Relaxed point defects in Ba3S2Po (P63/mmc)

Each is one defect in a periodic cell, named by the atoms that it adds and removes. Nearby atoms may have rearranged, and its site needn't be the most stable one. Unless it was free, the lattice is the bulk crystal's, which may come from another functional.

One S vacancy (Ba42Po14S27), relaxed in r2SCAN+rVV10:
83
Lattice="9.3296 8.0796 0 -20.9915 -4.0398 0 -4.6648 0 23.3479" pbc="T T T"
S -16.317 -1.353 1.785
S -11.663 -1.334 1.786
S -9.326 2.686 1.785
S -4.672 2.695 1.786
S 2.338 6.739 1.787
S 6.986 6.728 1.784
Ba -18.613 -2.721 3.597
Ba -6.997 1.347 3.572
Ba -2.38 1.32 3.597
Ba -11.669 1.36 3.572
Ba -4.652 5.386 3.572
Ba 0 5.441 3.598
Ba 4.658 5.375 3.572
Po -13.995 0 5.838
Po -9.332 0.019 5.848
Po -4.678 -0.012 5.848
Po -11.664 4.048 5.841
Po -6.981 4.033 5.848
Po -2.326 4.037 5.84
Po 2.326 4.035 5.839
Ba -18.659 -2.694 8.109
Ba -16.329 1.339 8.11
Ba -6.997 1.347 8.119
Ba -2.334 1.347 8.109
Ba -11.668 1.353 8.11
Ba -4.657 5.389 8.11
Ba 0 5.388 8.109
S -16.325 -1.35 9.889
S -11.66 -1.343 9.888
S -13.998 2.693 9.889
S -9.331 2.694 9.89
S -4.664 2.695 9.89
S 0 2.694 9.887
S 2.332 6.731 9.89
Ba -18.659 -0.002 11.677
Ba -13.995 0 11.677
Ba -9.329 0 11.678
Ba -4.665 0 11.678
Ba -11.663 4.041 11.676
Ba -6.997 4.04 11.678
Ba -2.331 4.041 11.676
S -18.66 -2.694 13.465
S -16.327 1.346 13.464
S -11.662 1.347 13.464
S -6.997 1.346 13.465
S -2.332 1.347 13.464
S -4.664 5.386 13.464
S 0.001 5.386 13.465
Ba -16.327 -1.348 15.243
Ba -11.662 -1.346 15.243
Ba -13.994 2.693 15.243
Ba -9.33 2.693 15.243
Ba -4.664 2.693 15.243
Ba 0 2.694 15.244
Ba 2.334 6.733 15.244
Po -18.658 0 17.508
Po -13.995 0 17.507
Po -9.329 -0.001 17.507
Po -4.661 0.001 17.508
Po -11.662 4.04 17.508
Po -6.997 4.036 17.508
Po -2.335 4.042 17.508
Ba -16.326 -1.351 19.766
Ba -20.995 -1.345 19.766
Ba -11.663 -1.342 19.768
Ba -13.99 2.691 19.769
Ba -9.333 2.69 19.769
Ba -4.665 2.693 19.774
Ba 2.336 6.735 19.766
S -18.669 -2.69 21.548
S -16.324 1.335 21.55
S 0.007 5.394 21.549
S -23.328 -2.693 21.561
S -11.662 1.346 21.553
S -6.994 1.35 21.561
S -4.663 5.381 21.56
Ba -18.659 0 23.342
Ba -13.99 -0.004 23.343
Ba -9.33 0.005 23.343
Ba -16.329 3.997 23.324
Ba -11.666 4.037 23.343
Ba -7.034 4.063 23.325
Ba -2.293 4.059 23.325
